Relaxed point defects in Sb4Se3S3 (Pmc21)

Each is one defect in a periodic cell, named by the atoms that it adds and removes. Nearby atoms may have rearranged, and its site needn't be the most stable one. Unless it was free, the lattice is the bulk crystal's, which may come from another functional.

One S vacancy (S17Sb24Se18, charge +2), loosely relaxed in r2SCAN+rVV10:
59
Lattice="0 11.4071 0 0 0 11.6107 11.7391 0 0" pbc="T T T"
Se 0.008 7.025 0.272
Se 3.916 7.033 0.281
Se 7.83 7.024 0.268
S 1.996 2.289 1.024
S 5.899 2.27 1.043
S 9.83 2.27 1.045
Sb 1.969 9.023 1.353
Sb 5.886 8.995 1.352
Sb 9.795 9.002 1.351
Se 0.008 10.845 2.135
Se 3.92 10.841 2.135
Se 7.835 10.83 2.125
S 5.845 5.092 3.049
S 9.803 5.077 3.039
Sb 7.817 3.519 3.571
Sb 11.587 3.157 3.727
Sb 4.043 3.175 3.753
S 0.141 7.742 3.979
S 3.836 7.809 4.009
S 7.842 7.799 4.038
Se 5.839 1.456 4.702
Se 9.785 1.455 4.693
Se 1.946 1.306 4.786
Sb 9.851 6.549 5.134
Sb 5.834 6.573 5.139
Sb 1.978 7.051 5.489
Sb 7.818 10.194 5.637
Sb 3.976 10.525 5.675
Sb 11.653 10.517 5.685
Se 0.032 4.315 6.037
Se 7.819 4.376 6.049
Se 3.865 4.32 6.059
S 5.857 9.146 6.806
S 9.744 9.14 6.819
S 1.918 9.276 6.816
Sb 1.939 2.401 7.179
Sb 5.862 2.445 7.194
Sb 9.749 2.448 7.181
Se 7.816 0.58 7.759
Se 3.934 0.564 7.892
Se 11.692 0.56 7.885
S 1.956 6.334 8.781
S 5.86 6.341 8.784
S 9.792 6.335 8.784
Sb 3.914 8.07 9.51
Sb 7.819 8.056 9.483
Sb 11.727 8.061 9.504
S 3.905 3.494 9.722
S 7.81 3.516 9.743
S 11.715 3.493 9.722
Se 1.966 10.032 10.562
Se 5.883 10.003 10.563
Se 9.784 10.005 10.564
Sb 1.944 4.76 10.774
Sb 5.86 4.805 10.799
Sb 9.773 4.807 10.801
Sb 0.042 1.022 11.571
Sb 3.926 1.02 11.571
Sb 7.852 1.011 11.582

One S vacancy (S17Sb24Se18), relaxed in r2SCAN+rVV10:
59
Lattice="0 11.4071 0 0 0 11.6107 11.7391 0 0" pbc="T T T"
Se 0.021 7.075 0.289
Se 3.954 7.069 0.288
Se 7.854 7.054 0.28
S 2.02 2.289 1.043
S 5.931 2.281 1.02
S 9.859 2.267 1.035
Sb 5.903 9.038 1.372
Sb 9.847 9.007 1.37
Sb 2 9.051 1.37
Se 0.039 10.867 2.131
Se 3.946 10.876 2.131
Se 7.864 10.87 2.133
S 9.689 5.003 3.043
S 5.82 5.137 3.05
Sb 11.506 3.22 3.743
Sb 7.624 3.337 3.677
Sb 3.601 3.74 3.724
S 0.005 7.762 3.904
S 7.869 7.908 3.943
S 3.957 7.852 3.986
Se 9.755 1.435 4.706
Se 1.959 1.458 4.742
Se 5.819 1.322 4.761
Sb 2.1 6.255 4.859
Sb 9.832 6.604 5.02
Sb 5.92 6.676 5.07
Sb 0.005 10.296 5.714
Sb 3.828 10.374 5.715
Sb 7.776 10.382 5.656
Se 7.768 4.3 6.09
Se 0.01 4.362 6.07
Se 3.923 4.448 6.181
S 1.904 9.111 6.837
S 9.769 9.146 6.808
S 5.844 9.178 6.789
Sb 5.878 2.314 7.148
Sb 1.936 2.352 7.179
Sb 9.759 2.421 7.17
Se 3.892 0.506 7.907
Se 7.866 0.548 7.868
Se 11.714 0.56 7.86
S 1.97 6.349 8.823
S 5.893 6.357 8.803
S 9.805 6.355 8.807
Sb 0.003 8.086 9.49
Sb 3.907 8.063 9.489
Sb 7.843 8.093 9.502
S 0.007 3.539 9.754
S 3.901 3.54 9.778
S 7.842 3.545 9.756
Se 1.994 10.024 10.564
Se 5.908 10.04 10.569
Se 9.816 10.032 10.565
Sb 1.96 4.807 10.833
Sb 5.884 4.827 10.821
Sb 9.79 4.83 10.829
Sb 0.056 1.038 11.561
Sb 7.864 1.008 11.568
Sb 3.957 1.054 11.562

One S vacancy (S17Sb24Se18, charge -2), loosely relaxed in r2SCAN+rVV10:
59
Lattice="0 11.4071 0 0 0 11.6107 11.7391 0 0" pbc="T T T"
Se 3.919 6.981 0.295
Se 11.688 7.025 0.254
Se 7.83 7.06 0.324
Sb 3.278 1.75 0.545
S 9.96 2.279 1.018
S 6.21 2.38 1.071
Sb 9.797 9.112 1.342
Sb 1.98 9.089 1.409
Sb 5.878 9.133 1.362
Se 0.073 10.938 2.046
Se 7.85 10.9 2.083
Se 3.854 10.828 2.223
S 1.946 4.999 2.955
S 5.885 5.039 2.991
S 9.776 5.042 2.999
Sb 3.781 3.232 3.494
Sb 7.712 3.278 3.589
Sb 11.616 3.269 3.608
S 0.036 7.805 3.941
S 3.948 7.771 4.008
S 7.866 7.826 3.957
Se 5.862 1.345 4.727
Se 9.792 1.337 4.734
Se 1.969 1.368 4.694
Sb 2.011 6.471 5.045
Sb 9.811 6.578 5.018
Sb 5.883 6.47 5.064
Sb 7.781 10.334 5.668
Sb 11.715 10.329 5.689
Sb 3.88 10.357 5.745
Se 7.819 4.286 6.045
Se 11.733 4.28 6.013
Se 3.897 4.383 6.101
S 1.907 9.103 6.819
S 5.849 9.116 6.816
S 9.751 9.125 6.787
Sb 9.788 2.327 7.144
Sb 2.004 2.407 7.106
Sb 5.874 2.399 7.112
Se 0.029 0.52 7.848
Se 7.822 0.522 7.846
Se 3.916 0.543 7.915
S 9.751 6.324 8.793
S 1.961 6.33 8.851
S 5.888 6.252 8.866
Sb 3.978 8.045 9.52
Sb 0.039 8.149 9.512
Sb 7.801 8.055 9.516
S 7.821 3.485 9.755
S 0.005 3.568 9.763
S 3.809 3.471 10.087
Se 1.998 9.932 10.538
Se 5.834 10.012 10.543
Se 9.791 9.982 10.511
Sb 9.795 4.849 10.804
Sb 1.907 4.98 10.935
Sb 5.923 4.771 10.983
Sb 0.247 1.219 11.478
Sb 7.96 1.219 11.479

One S vacancy (S17Sb24Se18, charge -1, atomic moments summing to 0.5 μB), relaxed in r2SCAN+rVV10:
59
Lattice="0 11.4071 0 0 0 11.6107 11.7391 0 0" pbc="T T T"
Se 11.713 6.997 0.229
Se 3.919 6.978 0.272
Se 7.831 7.042 0.312
Sb 3.15 1.889 0.644
S 9.982 2.263 1.006
S 6.226 2.392 1.089
Sb 5.892 9.104 1.3
Sb 9.793 9.099 1.32
Sb 1.997 9.083 1.358
Se 0.076 10.923 2.035
Se 3.863 10.886 2.061
Se 7.855 10.871 2.064
S 1.96 5.045 2.993
S 9.791 5.049 3.01
S 5.861 5.063 3.044
Sb 7.731 3.299 3.626
Sb 11.647 3.295 3.639
Sb 3.854 3.349 3.682
S 0.022 7.844 3.932
S 3.952 7.83 3.984
S 7.855 7.827 3.968
Se 1.969 1.356 4.749
Se 5.86 1.387 4.739
Se 9.786 1.375 4.727
Sb 1.98 6.574 5.025
Sb 9.804 6.565 5.033
Sb 5.879 6.548 5.103
Sb 7.794 10.328 5.676
Sb 11.705 10.347 5.672
Sb 3.88 10.379 5.71
Se 11.736 4.296 6.039
Se 7.818 4.322 6.075
Se 3.894 4.386 6.118
S 1.906 9.128 6.791
S 5.844 9.128 6.809
S 9.743 9.133 6.802
Sb 9.769 2.379 7.132
Sb 1.956 2.334 7.168
Sb 5.877 2.371 7.155
Se 7.82 0.53 7.845
Se 3.916 0.515 7.912
Se 11.735 0.515 7.855
S 1.996 6.269 8.819
S 9.764 6.286 8.788
S 5.871 6.206 8.855
Sb 4.011 8.016 9.488
Sb 7.808 8.006 9.481
Sb 0.036 8.117 9.481
S 0.005 3.536 9.777
S 7.827 3.48 9.76
S 3.814 3.334 10.136
Se 1.986 9.926 10.497
Se 9.794 9.936 10.472
Se 5.865 9.975 10.484
Sb 9.807 4.823 10.816
Sb 1.883 4.98 10.909
Sb 5.938 4.727 10.998
Sb 0.214 1.104 11.432
Sb 7.965 1.228 11.487

One S vacancy (S17Sb24Se18, charge +1, atomic moments summing to 0.5 μB), relaxed in r2SCAN+rVV10:
59
Lattice="0 11.4071 0 0 0 11.6107 11.7391 0 0" pbc="T T T"
Sb 0.082 1.102 0.056
Se 3.929 7.045 0.257
Se 11.73 7.072 0.258
Se 7.755 7.178 0.296
S 5.972 2.169 0.922
S 9.837 2.299 1.021
Sb 1.943 8.997 1.374
Sb 9.797 9.031 1.372
Sb 5.922 9.05 1.409
Se 0.024 10.87 2.138
Se 7.874 10.865 2.102
Se 3.84 10.913 2.177
S 1.972 5.042 2.977
S 5.863 5.037 3.005
S 9.796 5.05 3.022
Sb 3.941 3.321 3.66
Sb 7.832 3.318 3.689
Sb 11.729 3.331 3.683
S 7.833 7.845 3.942
S 0.019 7.861 3.945
S 3.948 7.878 3.938
Se 1.952 1.369 4.793
Se 5.869 1.398 4.76
Se 9.788 1.394 4.757
Sb 1.972 6.588 4.987
Sb 5.871 6.592 5.03
Sb 9.806 6.59 5.037
Sb 7.801 10.381 5.732
Sb 3.893 10.381 5.755
Sb 11.727 10.418 5.759
Se 0.01 4.346 6.068
Se 3.889 4.318 6.052
Se 7.826 4.333 6.08
S 1.927 9.131 6.821
S 5.842 9.134 6.827
S 9.737 9.144 6.818
Sb 1.944 2.383 7.188
Sb 5.857 2.414 7.162
Sb 9.773 2.391 7.17
Se 11.725 0.548 7.946
Se 3.914 0.561 7.927
Se 7.813 0.563 7.883
S 5.891 6.291 8.803
S 9.728 6.342 8.811
S 1.964 6.353 8.822
Sb 7.891 7.96 9.414
Sb 3.876 8.02 9.454
Sb 11.72 8.179 9.509
S 11.702 3.623 9.742
S 3.857 3.541 9.829
S 7.828 3.5 9.761
Se 1.947 9.985 10.556
Se 9.808 10.014 10.555
Se 5.806 10.208 10.626
Sb 5.831 4.771 10.839
Sb 9.767 4.754 10.858
Sb 1.954 4.905 10.854
Sb 4.156 0.725 11.497
Sb 7.96 1.041 11.496

Sb in place of one Se atom (S18Sb25Se17, charge -1), loosely relaxed in r2SCAN+rVV10:
60
Lattice="0 11.4071 0 0 0 11.6107 11.7391 0 0" pbc="T T T"
Se 0.002 7.061 0.289
Se 3.915 7.065 0.286
Se 7.828 7.066 0.287
S 2.007 2.245 1.019
S 9.794 2.247 1.016
S 5.903 2.257 1.011
Sb 1.971 9.005 1.412
Sb 5.882 9.011 1.377
Sb 9.787 9.008 1.415
Se 3.922 10.862 2.122
Se 7.828 10.864 2.122
Se 0.004 10.842 2.178
S 5.888 5.088 2.938
S 1.943 5.061 2.996
S 9.814 5.066 3.002
Sb 3.899 3.366 3.644
Sb 7.85 3.366 3.644
Sb 0.007 3.332 3.72
S 0.024 7.828 3.91
S 3.905 7.873 3.922
S 7.884 7.88 3.927
Se 5.873 1.431 4.708
Se 1.974 1.426 4.78
Se 9.771 1.422 4.79
Sb 5.884 6.52 5.008
Sb 1.965 6.603 5.018
Sb 9.807 6.603 5.018
Sb 3.902 10.349 5.703
Sb 7.791 10.351 5.7
Sb 11.718 10.444 5.741
Se 7.781 4.441 5.994
Se 3.968 4.451 5.989
Se 11.733 4.363 6.095
S 1.954 9.119 6.778
S 5.83 9.142 6.826
S 9.711 9.135 6.792
Sb 5.859 2.406 7.107
Sb 9.782 2.343 7.244
Sb 1.944 2.35 7.232
Se 3.945 0.554 7.876
Se 7.773 0.556 7.877
Sb 0.001 0.474 8.17
S 1.953 6.341 8.831
S 5.866 6.342 8.817
S 9.778 6.345 8.831
Sb 3.904 8.07 9.49
Sb 7.814 8.066 9.491
Sb 11.732 8.073 9.503
S 3.896 3.549 9.774
S 7.799 3.549 9.764
S 11.718 3.561 9.806
Se 1.957 10.019 10.6
Se 5.87 10.008 10.569
Se 9.799 10.022 10.602
Sb 1.946 4.816 10.866
Sb 5.849 4.804 10.855
Sb 9.753 4.81 10.86
Sb 3.935 1.012 11.542
Sb 7.851 1.013 11.541
Sb 0.025 0.963 11.586

Sb in place of one Se atom (S18Sb25Se17, charge +1), loosely relaxed in r2SCAN+rVV10:
60
Lattice="0 11.4071 0 0 0 11.6107 11.7391 0 0" pbc="T T T"
Sb 7.845 0.979 0.022
Se 3.902 7.021 0.276
Se 7.815 7.003 0.285
Se 11.737 7.01 0.323
S 1.988 2.233 1.022
S 5.884 2.246 1.045
S 9.818 2.252 1.06
Sb 9.79 8.938 1.443
Sb 1.973 8.96 1.383
Sb 5.87 8.978 1.384
Se 3.92 10.825 2.125
Se 7.824 10.809 2.185
Se 11.729 10.796 2.155
S 1.99 5.091 3.03
S 5.796 5.115 3.082
S 9.778 5.102 3.069
Sb 0.028 3.386 3.649
Sb 3.921 3.433 3.596
Sb 7.814 3.329 3.712
S 0.044 7.801 3.964
S 3.94 7.919 3.955
S 7.851 7.872 4.071
Se 1.969 1.379 4.641
Se 5.922 1.389 4.788
Se 9.753 1.433 4.787
Sb 9.816 6.507 5.113
Sb 1.971 6.692 5.093
Sb 5.923 6.667 5.128
Sb 0.221 10.521 5.529
Sb 3.978 10.313 5.63
Sb 7.809 10.634 5.757
Se 7.767 4.461 6.047
Se 3.837 4.241 6.14
Se 11.73 4.362 6.058
S 2.017 9.128 6.72
S 5.874 9.202 6.818
Sb 2.065 2.393 7.006
S 10.023 9.588 7.017
Sb 5.83 2.411 7.204
Sb 9.764 2.391 7.236
Se 3.897 0.565 7.843
Se 7.753 0.622 7.979
Sb 11.35 0.118 8.125
S 1.94 6.316 8.792
S 5.864 6.329 8.812
S 9.79 6.322 8.803
Sb 7.812 8.04 9.509
Sb 11.737 7.999 9.528
Sb 3.904 8.058 9.498
S 3.874 3.505 9.727
S 11.705 3.468 9.74
S 7.794 3.511 9.775
Se 1.966 9.998 10.599
Se 5.873 9.985 10.581
Se 9.769 9.959 10.659
Sb 1.928 4.759 10.802
Sb 5.837 4.785 10.831
Sb 9.771 4.756 10.816
Sb 0.014 0.967 11.607
Sb 3.934 0.969 11.561

Sb in place of one Se atom (S18Sb25Se17, atomic moments summing to 0.6 μB), loosely relaxed in r2SCAN+rVV10:
60
Lattice="0 11.4071 0 0 0 11.6107 11.7391 0 0" pbc="T T T"
Sb 0.022 0.979 0.005
Se 3.908 7.047 0.299
Se 7.823 7.049 0.296
Se 11.736 7.048 0.304
S 2.004 2.253 1.037
S 5.892 2.263 1.03
S 9.793 2.253 1.046
Sb 1.968 8.991 1.414
Sb 5.877 9.006 1.383
Sb 9.79 9.003 1.408
Se 3.921 10.85 2.134
Se 7.825 10.85 2.147
Se -0.001 10.828 2.186
S 1.967 5.085 3.025
S 5.844 5.09 3.006
S 9.788 5.091 3.047
Sb 7.854 3.344 3.693
Sb 0.008 3.365 3.703
Sb 3.935 3.377 3.658
S 0.015 7.818 3.938
S 3.925 7.885 3.974
S 7.849 7.864 3.985
Se 1.956 1.371 4.717
Se 5.884 1.429 4.723
Se 9.772 1.428 4.783
Sb 5.888 6.539 5.069
Sb 1.949 6.598 5.061
Sb 9.805 6.6 5.071
Sb 3.927 10.287 5.654
Sb 0.042 10.445 5.699
Sb 7.824 10.358 5.718
Se 7.775 4.45 6.042
Se 0.01 4.371 6.098
Se 3.929 4.387 6.072
S 1.969 9.128 6.783
S 5.85 9.142 6.843
S 9.78 9.185 6.828
Sb 2.01 2.307 7.124
Sb 5.874 2.384 7.134
Sb 9.769 2.353 7.233
Se 3.942 0.55 7.859
Se 7.792 0.551 7.897
Sb 11.722 0.469 8.173
S 1.95 6.33 8.824
S 5.861 6.336 8.819
S 9.777 6.332 8.832
Sb 11.73 8.039 9.511
Sb 3.904 8.058 9.509
Sb 7.808 8.053 9.506
S 3.88 3.529 9.765
S 7.795 3.533 9.774
S 11.707 3.532 9.802
Se 1.955 10.01 10.614
Se 5.869 10.004 10.578
Se 9.795 10.015 10.603
Sb 5.841 4.792 10.849
Sb 1.94 4.8 10.855
Sb 9.755 4.794 10.86
Sb 3.93 1.004 11.559
Sb 7.845 1.009 11.575

One Se vacancy (S18Sb24Se17, charge +2), loosely relaxed in r2SCAN+rVV10:
59
Lattice="0 11.4071 0 0 0 11.6107 11.7391 0 0" pbc="T T T"
Se -0.001 7.025 0.258
Se 3.921 7.046 0.254
Se 7.82 7.045 0.254
S 5.903 2.27 1.035
S 1.99 2.291 1.051
S 9.823 2.288 1.057
Sb 1.966 9.018 1.316
Sb 5.883 9.012 1.339
Sb 9.795 9.012 1.311
Se 3.91 10.844 2.134
Se 7.841 10.84 2.136
Se 0.004 10.86 2.102
S 2.022 5.081 3.076
S 9.735 5.075 3.075
S 5.872 5.056 3.186
Sb 0.007 3.327 3.671
Sb 3.94 3.304 3.69
Sb 7.814 3.31 3.68
S 0.023 7.771 3.982
S 3.957 7.897 3.986
S 7.817 7.893 3.996
Se 1.914 1.44 4.785
Se 5.873 1.358 4.809
Se 9.833 1.441 4.772
Sb 2.036 6.51 5.121
Sb 9.714 6.508 5.131
Sb 5.872 6.792 5.133
Sb 11.708 9.964 5.34
Sb 7.847 10.43 5.672
Sb 3.842 10.462 5.679
Se 0.008 4.45 6.047
Se 3.907 4.286 6.178
Se 7.85 4.279 6.175
S 5.842 9.23 6.763
S 9.837 9.21 6.811
S 1.816 9.285 6.84
Sb 2.079 2.592 7.11
Sb 9.671 2.565 7.099
Sb 5.87 2.206 7.294
Se 3.844 0.548 7.918
Se 7.89 0.532 7.904
S 1.953 6.326 8.776
S 5.864 6.35 8.78
S 9.781 6.33 8.78
Sb 11.73 8.035 9.469
Sb 3.901 8.065 9.475
Sb 7.816 8.072 9.477
S 3.879 3.508 9.732
S 7.819 3.508 9.735
S 11.718 3.498 9.758
Se 1.961 10.024 10.536
Se 5.873 10.035 10.549
Se 9.786 10.014 10.525
Sb 1.936 4.796 10.812
Sb 5.858 4.808 10.782
Sb 9.779 4.795 10.812
Sb 3.937 1.003 11.582
Sb 7.849 1.012 11.588
Sb 0.027 1.082 11.562

One Se vacancy (S18Sb24Se17), relaxed in r2SCAN+rVV10:
59
Lattice="0 11.4071 0 0 0 11.6107 11.7391 0 0" pbc="T T T"
Se 3.912 7.034 0.284
Se 7.83 7.035 0.292
Se -0.001 7.059 0.278
S 2.003 2.26 1.042
S 5.903 2.27 1.032
S 9.804 2.254 1.046
Sb 1.962 9.026 1.353
Sb 5.882 9.005 1.381
Sb 9.797 9.023 1.355
Se 3.928 10.849 2.127
Se 0.006 10.855 2.119
Se 7.822 10.852 2.13
S 1.926 5.107 2.994
S 9.825 5.097 3.028
S 5.868 5.099 3.066
Sb 7.837 3.344 3.679
Sb 3.916 3.364 3.658
S 0 7.918 3.908
Sb 0.014 3.559 3.962
S 7.852 7.859 4.031
S 3.918 7.877 4.057
Se 1.955 1.344 4.71
Se 9.799 1.39 4.711
Se 5.865 1.469 4.737
Sb 1.862 6.562 5.022
Sb 9.861 6.589 5.032
Sb 5.863 6.596 5.113
Sb 3.89 10.394 5.7
Sb 7.811 10.384 5.708
Sb 11.715 10.378 5.678
Se 7.866 4.345 6.088
Se 3.855 4.361 6.063
S 1.94 9.146 6.77
S 9.74 9.154 6.804
S 5.866 9.221 6.878
Sb 1.91 2.281 7.102
Sb 9.799 2.308 7.118
Sb 5.856 2.514 7.129
Se 11.725 0.471 7.899
Se 3.874 0.609 7.898
Se 7.833 0.626 7.891
S 1.94 6.32 8.812
S 5.866 6.328 8.81
S 9.789 6.321 8.818
Sb 11.729 8.039 9.481
Sb 3.902 8.054 9.498
Sb 7.818 8.057 9.507
S 3.885 3.529 9.764
S 7.811 3.529 9.766
S 11.716 3.509 9.777
Se 1.97 10.016 10.556
Se 5.87 9.984 10.562
Se 9.779 10.016 10.555
Sb 1.934 4.792 10.845
Sb 5.852 4.801 10.837
Sb 9.774 4.791 10.846
Sb 0.023 1.048 11.568
Sb 3.927 1.027 11.56
Sb 7.859 1.024 11.559

One Se vacancy (S18Sb24Se17, charge +1, atomic moments summing to 0.5 μB), loosely relaxed in r2SCAN+rVV10:
59
Lattice="0 11.4071 0 0 0 11.6107 11.7391 0 0" pbc="T T T"
Se 11.698 7.043 0.278
Se 3.875 7.067 0.265
Se 7.777 7.057 0.268
S 1.942 2.282 1.027
S 5.856 2.27 1.047
S 9.791 2.281 1.022
Sb 1.926 9.03 1.329
Sb 9.75 9.018 1.335
Sb 5.835 9.012 1.362
Se 7.795 10.849 2.132
Se 3.875 10.854 2.127
Se 11.704 10.868 2.075
S 9.804 5.109 3.045
S 2.02 5.093 3.063
S 5.865 5.07 3.133
Sb 0.06 3.313 3.65
Sb 3.987 3.317 3.708
Sb 7.923 3.336 3.718
S 0.056 7.827 3.99
S 3.964 7.885 4.024
S 7.84 7.868 4.036
Se 1.938 1.413 4.735
Se 9.852 1.415 4.692
Se 5.915 1.393 4.793
Sb 2.082 6.512 5.111
Sb 9.712 6.473 5.146
Sb 5.91 6.651 5.123
Sb 11.736 9.972 5.373
Sb 3.903 10.443 5.726
Sb 7.863 10.413 5.716
Se 0.035 4.384 6.053
Se 7.918 4.351 6.126
Se 3.897 4.296 6.167
S 5.868 9.213 6.812
S 9.858 9.215 6.845
S 1.85 9.312 6.88
Sb 10.044 2.298 7.117
Sb 1.975 2.479 7.09
Sb 5.976 2.27 7.255
Se 7.939 0.53 7.915
Se 3.914 0.59 7.91
S 1.914 6.334 8.803
S 5.825 6.339 8.809
S 9.738 6.335 8.802
Sb 11.686 8.043 9.483
Sb 3.868 8.069 9.479
Sb 7.762 8.069 9.483
S 3.842 3.524 9.753
S 7.765 3.523 9.772
S 11.68 3.531 9.768
Se 1.925 10.029 10.54
Se 9.738 10.018 10.547
Se 5.832 10.024 10.567
Sb 1.91 4.803 10.835
Sb 5.818 4.797 10.827
Sb 9.726 4.807 10.835
Sb 11.729 1.071 11.521
Sb 3.902 1.017 11.572
Sb 7.806 1.025 11.581

One interstitial Se atom (S18Sb24Se19, charge -2), loosely relaxed in r2SCAN+rVV10:
61
Lattice="0 11.4071 0 0 0 11.6107 11.7391 0 0" pbc="T T T"
Sb 11.675 1.518 0.112
Se 0.077 6.899 0.1
Se 7.962 6.906 0.242
Se 3.898 6.938 0.264
S 5.988 2.079 1.007
Se 2.465 2.227 1.031
S 9.368 2.188 1.061
S 0.018 3.835 1.068
Sb 5.906 8.724 1.344
Sb 2.02 9.038 1.304
Sb 9.904 9.014 1.329
Se 4.043 10.693 1.993
Se 7.846 10.628 2.082
Se 0.051 10.885 2.114
S 5.881 5.04 3.092
S 2.005 5.089 3.203
S 9.789 5.095 3.175
Sb 7.841 3.305 3.75
Sb 0.028 3.456 3.741
Sb 3.954 3.306 3.762
S 3.953 7.794 4.034
S 7.869 7.799 4.035
S 0.051 7.787 4.099
Se 1.978 1.322 4.774
Se 5.89 1.348 4.757
Se 9.762 1.329 4.764
Sb 5.905 6.587 5.133
Sb 9.805 6.561 5.231
Sb 1.99 6.576 5.256
Sb 3.919 10.372 5.651
Sb 7.803 10.373 5.713
Sb 11.725 10.373 5.662
Se 3.929 4.284 6.187
Se 7.826 4.295 6.153
Se 0.01 4.372 6.251
S 5.833 9.104 6.816
S 1.949 9.183 6.791
S 9.75 9.155 6.807
Sb 1.915 2.327 7.173
Sb 5.818 2.333 7.232
Sb 9.749 2.319 7.172
Se 3.92 0.456 7.863
Se 7.813 0.462 7.91
Se 11.726 0.484 7.885
S 2.038 6.265 8.723
S 9.846 6.274 8.71
S 5.909 6.23 8.792
Sb 3.932 7.943 9.45
Sb 0.118 7.979 9.354
Sb 7.912 7.986 9.472
S 7.841 3.399 9.64
S 0.024 3.494 9.558
S 4.132 3.284 9.654
Se 1.981 9.94 10.484
Se 9.884 9.919 10.509
Se 5.943 9.747 10.559
Sb 5.935 4.612 10.737
Sb 9.795 4.782 10.782
Sb 1.864 4.664 10.885
Sb 4.193 0.927 11.334
Sb 7.797 0.796 11.496

One interstitial Se atom (S18Sb24Se19), loosely relaxed in r2SCAN+rVV10:
61
Lattice="0 11.4071 0 0 0 11.6107 11.7391 0 0" pbc="T T T"
Se 3.961 7.052 0.328
Se 0.058 6.944 0.505
Se 7.846 6.976 0.473
S 2.031 2.241 1.038
S 5.965 2.238 1.012
S 9.858 2.226 1.038
Sb 2.036 9.001 1.423
Sb 5.934 9.019 1.399
Sb 9.85 8.945 1.514
Se 0.066 10.85 2.175
Se 3.96 10.883 2.16
Se 7.881 10.855 2.152
S 9.802 5.072 2.896
S 5.898 5.109 2.978
S 1.983 5.166 3.019
Sb 7.853 3.34 3.608
Sb 0.037 3.354 3.628
Sb 3.925 3.417 3.599
S 7.793 7.888 3.836
S 3.942 7.928 3.93
S 0.027 7.984 4.098
Se 5.891 1.483 4.696
Se 9.835 1.472 4.694
Se 1.996 1.593 4.722
Sb 9.766 6.475 4.95
Sb 5.902 6.617 4.976
Sb 2.006 6.639 5.064
Sb 7.553 10.315 5.623
Sb 3.83 10.458 5.632
Sb 0.208 10.456 5.658
Se 7.863 4.42 5.99
Se 4 4.452 6.005
Se 11.736 4.459 6.004
S 8.733 8.47 6.836
S 2.04 9.222 6.841
S 5.639 9.25 6.785
Sb 5.926 2.395 7.138
Sb 9.822 2.433 7.106
Sb 2.085 2.622 7.123
Se 10.35 9.802 7.588
Se 7.835 0.563 7.798
Se 3.906 0.676 7.817
Se 0.183 0.771 7.841
S 5.913 6.317 8.834
S 2.022 6.293 8.86
S 9.817 6.319 8.937
Sb 3.936 8.023 9.535
Sb 0.036 7.97 9.702
Sb 7.835 7.97 9.669
S 0.012 3.543 9.824
S 3.93 3.497 9.783
S 7.848 3.517 9.792
Se 2.008 10.016 10.619
Se 5.904 10.043 10.6
Se 9.847 9.932 10.722
Sb 1.994 4.762 10.893
Sb 5.897 4.75 10.858
Sb 9.804 4.751 10.952
Sb 0.074 0.965 11.584
Sb 3.984 0.962 11.561
Sb 7.897 0.963 11.557

One interstitial Se atom (S18Sb24Se19, charge +2), loosely relaxed in r2SCAN+rVV10:
61
Lattice="0 11.4071 0 0 0 11.6107 11.7391 0 0" pbc="T T T"
Se 4.168 6.791 0.247
Se 11.547 6.805 0.198
Se 7.873 7.235 0.437
S 5.892 2.12 0.931
S 2.046 2.423 0.933
S 9.865 2.129 0.977
Sb 5.964 9.09 1.395
Sb 9.795 9.07 1.352
Sb 1.98 7.832 1.469
Se 7.874 10.872 2.114
Se 4.067 11.347 2.26
Se 11.698 11.338 2.295
Se 2.031 10.26 2.917
S 5.837 5.091 3.006
S 9.745 5.083 2.989
S 1.936 5.137 3.068
Sb 11.662 3.339 3.721
Sb 3.881 3.351 3.714
Sb 7.78 3.365 3.654
S 7.804 7.914 3.95
S 0.01 7.906 3.971
S 3.881 7.93 3.992
Se 5.831 1.44 4.771
Se 9.736 1.461 4.752
Se 1.906 1.524 4.853
Sb 5.855 6.602 5.017
Sb 9.743 6.589 5.004
Sb 1.926 6.625 5.125
Sb 7.759 10.356 5.739
Sb 3.86 10.446 5.828
Sb 11.673 10.414 5.815
Se 7.779 4.407 6.036
Se 3.889 4.417 6.097
Se 11.685 4.423 6.095
S 1.872 9.191 6.917
S 5.8 9.169 6.867
S 9.701 9.155 6.861
Sb 5.83 2.431 7.168
Sb 9.712 2.415 7.174
Sb 1.902 2.522 7.228
Se 7.782 0.574 7.872
Se 11.696 0.628 7.931
Se 3.858 0.63 7.958
S 1.999 6.324 8.797
S 9.712 6.32 8.834
S 6.009 6.314 8.876
Sb 3.929 8.046 9.544
Sb 7.889 8.04 9.503
Sb 0.15 8.073 9.501
S 7.83 3.347 9.681
S 3.983 3.522 9.747
S 11.693 3.509 9.748
Se 5.825 10.059 10.602
Se 9.912 10.08 10.58
Sb 1.967 4.74 10.835
Sb 5.975 4.674 10.811
Sb 9.722 4.714 10.782
Se 1.989 9.586 10.954
Sb 7.891 0.896 11.404
Sb 3.905 1.083 11.403
Sb 0.121 1.097 11.463
